Relaxed structures: I4/mcm Ir3Si(101) on P63/mmc Ru(0001)

1 cell of Ir3Si(101) on 4 of Ru(0001), with [1-1-1] along [11-20]; the film is strained by +3.3% and −1.8% in the plane and −0.2% along its normal. The learned potential PET-MAD placed the film on the substrate, for up to three pairs of terminations. DFT then relaxed up to 6 Å on each side of the interface, with the rest of the substrate held and the rest of the film rigid, and the same atoms of each slab alone.

The interface (18 Ir, 24 Ru and 6 Si atoms), relaxed in r2SCAN+rVV10:
48
Lattice="5.3983 0 0 -2.6992 4.6751 0 0 0 38.4" pbc="T T F"
Ru 0.001 1.557 7.323
Ru 2.7 1.557 7.323
Ru -1.349 3.895 7.323
Ru 1.35 3.895 7.323
Ru 1.35 0.779 9.375
Ru 4.049 0.779 9.375
Ru 0 3.117 9.375
Ru 2.699 3.117 9.375
Ru -0.001 1.557 11.527
Ru 2.699 1.557 11.527
Ru -1.35 3.895 11.527
Ru 1.349 3.895 11.527
Ru -0.017 3.121 13.642
Ru 1.344 0.779 13.661
Ru 4.047 0.781 13.659
Ru 2.691 3.128 13.654
Ru -0.004 1.541 15.786
Ru 2.72 1.57 15.771
Ru -1.346 3.898 15.797
Ru 1.314 3.908 15.769
Ru 2.666 3.191 17.834
Ru 4.059 0.742 17.887
Ru 1.379 0.769 17.863
Ru -0.022 3.089 17.884
Ir 2.813 1.758 19.928
Si -1.372 3.85 19.996
Ir 0.077 1.366 20.07
Ir 1.111 3.888 20.223
Ir 1.924 0.403 22.002
Si 4.294 0.539 22.268
Ir 2.849 3.016 22.264
Ir 0.167 2.565 22.51
Ir 0.345 0.365 24.178
Si 1.607 2.389 24.439
Ir 0.332 4.579 24.448
Ir -1.414 2.462 24.695
Ir 2.184 3.735 26.361
Ir 0.447 1.637 26.59
Si -0.832 3.839 26.601
Ir 3.173 1.169 26.899
Ir 0.605 3.605 28.537
Ir 3.307 3.164 28.766
Si 4.571 0.973 28.886
Ir 1.56 1.073 29.003
Ir -0.245 2.362 30.768
Ir 3.374 0.264 30.905
Si 2.17 2.364 30.996
Ir -2.086 4.431 31.073

The strained slab of I4/mcm Ir3Si(101) alone (18 Ir and 6 Si atoms), relaxed in r2SCAN+rVV10:
24
Lattice="5.3983 0 0 -2.6992 4.6751 0 0 0 25.6" pbc="T T F"
Ir 2.849 1.812 7.223
Si -1.411 3.893 7.284
Ir 0.074 1.299 7.422
Ir 1.02 3.843 7.579
Ir 1.964 0.465 9.279
Si 4.35 0.512 9.485
Ir 2.916 3.035 9.536
Ir 0.198 2.577 9.788
Ir 0.366 0.37 11.431
Si 1.647 2.383 11.709
Ir 0.371 4.578 11.702
Ir -1.38 2.462 11.965
Ir 2.218 3.735 13.632
Ir 0.481 1.637 13.86
Si -0.798 3.839 13.872
Ir 3.207 1.17 14.169
Ir 0.639 3.605 15.807
Ir 3.341 3.164 16.036
Si 4.605 0.973 16.156
Ir 1.593 1.074 16.273
Ir -0.211 2.362 18.039
Ir 3.408 0.264 18.175
Si 2.204 2.364 18.266
Ir -2.052 4.431 18.343
